Relaxed structures: TiAl3

A uniaxial stress strained TiAl3 along [110]. Positive strain is tensile. The atoms and the rest of the lattice relaxed, so that the only stress is the imposed one.

TiAl3 (Pm-3m), relaxed in vdW-DF3-opt1 (Quantum ESPRESSO):
{"group": "Pm-3m", "cell": {"a": 3.95}, "sites": [["Al", "3c", 0, 0.5, 0.5], ["Ti", "1a", 0, 0, 0]]}

TiAl3 (Pm-3m), -0.5% uniaxial strain along [110], relaxed in r2SCAN (our DFT code):
{"group": "Cmmm", "cell": {"a": 5.566, "b": 5.598, "c": 3.961}, "sites": [["Al", "2b", 0, 0.5, 0], ["Al", "4f", 0.25, 0.25, 0.5], ["Ti", "2a", 0, 0, 0]]}

TiAl3 (Pm-3m), -0.5% uniaxial strain along [110], relaxed in PBEsol (GPAW):
{"group": "Cmmm", "cell": {"a": 5.561, "b": 5.593, "c": 3.958}, "sites": [["Al", "2b", 0, 0.5, 0], ["Al", "4f", 0.25, 0.25, 0.5], ["Ti", "2a", 0, 0, 0]]}

TiAl3 (Pm-3m), -0.5% uniaxial strain along [110], relaxed in LDA (our DFT code):
{"group": "Cmmm", "cell": {"a": 5.503, "b": 5.534, "c": 3.916}, "sites": [["Al", "2b", 0, 0.5, 0], ["Al", "4f", 0.25, 0.25, 0.5], ["Ti", "2a", 0, 0, 0]]}

TiAl3 (Pm-3m), -0.5% uniaxial strain along [110], relaxed in vdW-DF3-opt1 (Quantum ESPRESSO):
{"group": "Cmmm", "cell": {"a": 5.559, "b": 5.591, "c": 3.956}, "sites": [["Al", "2b", 0, 0.5, 0], ["Al", "4f", 0.25, 0.25, 0.5], ["Ti", "2a", 0, 0, 0]]}

TiAl3 (Pm-3m), -0.5% uniaxial strain along [110], relaxed in revTPSS (VASP):
{"group": "Cmmm", "cell": {"a": 5.554, "b": 5.586, "c": 3.953}, "sites": [["Al", "2b", 0, 0.5, 0], ["Al", "4f", 0.25, 0.25, 0.5], ["Ti", "2a", 0, 0, 0]]}

TiAl3 (Pm-3m), -0.5% uniaxial strain along [110], relaxed in HSE06 (our DFT code):
{"group": "Cmmm", "cell": {"a": 5.568, "b": 5.6, "c": 3.963}, "sites": [["Al", "2b", 0, 0.5, 0], ["Al", "4f", 0.25, 0.25, 0.5], ["Ti", "2a", 0, 0, 0]]}

TiAl3 (Pm-3m), -0.5% uniaxial strain along [110], relaxed in HSE12s (our DFT code):
{"group": "Cmmm", "cell": {"a": 5.563, "b": 5.595, "c": 3.959}, "sites": [["Al", "2b", 0, 0.5, 0], ["Al", "4f", 0.25, 0.25, 0.5], ["Ti", "2a", 0, 0, 0]]}

TiAl3 (Pm-3m), +0.5% uniaxial strain along [110], relaxed in r2SCAN (our DFT code):
{"group": "Cmmm", "cell": {"a": 5.59, "b": 5.622, "c": 3.951}, "sites": [["Al", "2b", 0, 0.5, 0], ["Al", "4f", 0.25, 0.25, 0.5], ["Ti", "2a", 0, 0, 0]]}

TiAl3 (Pm-3m), +0.5% uniaxial strain along [110], relaxed in PBEsol (GPAW):
{"group": "Cmmm", "cell": {"a": 5.585, "b": 5.617, "c": 3.946}, "sites": [["Al", "2b", 0, 0.5, 0], ["Al", "4f", 0.25, 0.25, 0.5], ["Ti", "2a", 0, 0, 0]]}

TiAl3 (Pm-3m), +0.5% uniaxial strain along [110], relaxed in LDA (our DFT code):
{"group": "Cmmm", "cell": {"a": 5.526, "b": 5.558, "c": 3.905}, "sites": [["Al", "2b", 0, 0.5, 0], ["Al", "4f", 0.25, 0.25, 0.5], ["Ti", "2a", 0, 0, 0]]}

TiAl3 (Pm-3m), +0.5% uniaxial strain along [110], relaxed in vdW-DF3-opt1 (Quantum ESPRESSO):
{"group": "Cmmm", "cell": {"a": 5.582, "b": 5.614, "c": 3.945}, "sites": [["Al", "2b", 0, 0.5, 0], ["Al", "4f", 0.25, 0.25, 0.5], ["Ti", "2a", 0, 0, 0]]}

TiAl3 (Pm-3m), +0.5% uniaxial strain along [110], relaxed in revTPSS (VASP):
{"group": "Cmmm", "cell": {"a": 5.579, "b": 5.61, "c": 3.942}, "sites": [["Al", "2b", 0, 0.5, 0], ["Al", "4f", 0.25, 0.25, 0.5], ["Ti", "2a", 0, 0, 0]]}

TiAl3 (Pm-3m), +0.5% uniaxial strain along [110], relaxed in HSE06 (our DFT code):
{"group": "Cmmm", "cell": {"a": 5.591, "b": 5.624, "c": 3.951}, "sites": [["Al", "2b", 0, 0.5, 0], ["Al", "4f", 0.25, 0.25, 0.5], ["Ti", "2a", 0, 0, 0]]}

TiAl3 (Pm-3m), +0.5% uniaxial strain along [110], relaxed in HSE12s (our DFT code):
{"group": "Cmmm", "cell": {"a": 5.586, "b": 5.619, "c": 3.947}, "sites": [["Al", "2b", 0, 0.5, 0], ["Al", "4f", 0.25, 0.25, 0.5], ["Ti", "2a", 0, 0, 0]]}

TiAl3 (Pm-3m), +1% uniaxial strain along [110], relaxed in r2SCAN (our DFT code):
{"group": "Cmmm", "cell": {"a": 5.586, "b": 5.65, "c": 3.945}, "sites": [["Al", "2b", 0, 0.5, 0], ["Al", "4f", 0.25, 0.25, 0.5], ["Ti", "2a", 0, 0, 0]]}

TiAl3 (Pm-3m), +1% uniaxial strain along [110], relaxed in PBEsol (GPAW):
{"group": "Cmmm", "cell": {"a": 5.581, "b": 5.645, "c": 3.941}, "sites": [["Al", "2b", 0, 0.5, 0], ["Al", "4f", 0.25, 0.25, 0.5], ["Ti", "2a", 0, 0, 0]]}

TiAl3 (Pm-3m), +1% uniaxial strain along [110], relaxed in LDA (our DFT code):
{"group": "Cmmm", "cell": {"a": 5.523, "b": 5.586, "c": 3.9}, "sites": [["Al", "2b", 0, 0.5, 0], ["Al", "4f", 0.25, 0.25, 0.5], ["Ti", "2a", 0, 0, 0]]}

TiAl3 (Pm-3m), +1% uniaxial strain along [110], relaxed in vdW-DF3-opt1 (Quantum ESPRESSO):
{"group": "Cmmm", "cell": {"a": 5.577, "b": 5.642, "c": 3.94}, "sites": [["Al", "2b", 0, 0.5, 0], ["Al", "4f", 0.25, 0.25, 0.5], ["Ti", "2a", 0, 0, 0]]}

TiAl3 (Pm-3m), +1% uniaxial strain along [110], relaxed in revTPSS (VASP):
{"group": "Cmmm", "cell": {"a": 5.575, "b": 5.638, "c": 3.936}, "sites": [["Al", "2b", 0, 0.5, 0], ["Al", "4f", 0.25, 0.25, 0.5], ["Ti", "2a", 0, 0, 0]]}

TiAl3 (Pm-3m), +1% uniaxial strain along [110], relaxed in HSE06 (our DFT code):
{"group": "Cmmm", "cell": {"a": 5.587, "b": 5.652, "c": 3.946}, "sites": [["Al", "2b", 0, 0.5, 0], ["Al", "4f", 0.25, 0.25, 0.5], ["Ti", "2a", 0, 0, 0]]}

TiAl3 (Pm-3m), +1% uniaxial strain along [110], relaxed in HSE12s (our DFT code):
{"group": "Cmmm", "cell": {"a": 5.582, "b": 5.646, "c": 3.942}, "sites": [["Al", "2b", 0, 0.5, 0], ["Al", "4f", 0.25, 0.25, 0.5], ["Ti", "2a", 0, 0, 0]]}

TiAl3 (Pm-3m), +1% uniaxial strain along [110], other dimensions held, relaxed in r2SCAN (our DFT code):
{"group": "Cmmm", "cell": {"a": 5.594, "b": 5.65, "c": 3.956}, "sites": [["Al", "2b", 0, 0.5, 0], ["Al", "4f", 0.25, 0.25, 0.5], ["Ti", "2a", 0, 0, 0]]}

TiAl3 (Pm-3m), +1% uniaxial strain along [110], other dimensions held, relaxed in PBEsol (GPAW):
{"group": "Cmmm", "cell": {"a": 5.589, "b": 5.645, "c": 3.952}, "sites": [["Al", "2b", 0, 0.5, 0], ["Al", "4f", 0.25, 0.25, 0.5], ["Ti", "2a", 0, 0, 0]]}

TiAl3 (Pm-3m), +1% uniaxial strain along [110], other dimensions held, relaxed in LDA (our DFT code):
{"group": "Cmmm", "cell": {"a": 5.53, "b": 5.586, "c": 3.911}, "sites": [["Al", "2b", 0, 0.5, 0], ["Al", "4f", 0.25, 0.25, 0.5], ["Ti", "2a", 0, 0, 0]]}

TiAl3 (Pm-3m), +1% uniaxial strain along [110], other dimensions held, relaxed in vdW-DF3-opt1 (Quantum ESPRESSO):
{"group": "Cmmm", "cell": {"a": 5.587, "b": 5.642, "c": 3.95}, "sites": [["Al", "2b", 0, 0.5, 0], ["Al", "4f", 0.25, 0.25, 0.5], ["Ti", "2a", 0, 0, 0]]}

TiAl3 (Pm-3m), +1% uniaxial strain along [110], other dimensions held, relaxed in revTPSS (VASP):
{"group": "Cmmm", "cell": {"a": 5.582, "b": 5.638, "c": 3.947}, "sites": [["Al", "2b", 0, 0.5, 0], ["Al", "4f", 0.25, 0.25, 0.5], ["Ti", "2a", 0, 0, 0]]}

TiAl3 (Pm-3m), +1% uniaxial strain along [110], other dimensions held, relaxed in HSE06 (our DFT code):
{"group": "Cmmm", "cell": {"a": 5.596, "b": 5.652, "c": 3.957}, "sites": [["Al", "2b", 0, 0.5, 0], ["Al", "4f", 0.25, 0.25, 0.5], ["Ti", "2a", 0, 0, 0]]}

TiAl3 (Pm-3m), +1% uniaxial strain along [110], other dimensions held, relaxed in HSE12s (our DFT code):
{"group": "Cmmm", "cell": {"a": 5.591, "b": 5.646, "c": 3.953}, "sites": [["Al", "2b", 0, 0.5, 0], ["Al", "4f", 0.25, 0.25, 0.5], ["Ti", "2a", 0, 0, 0]]}
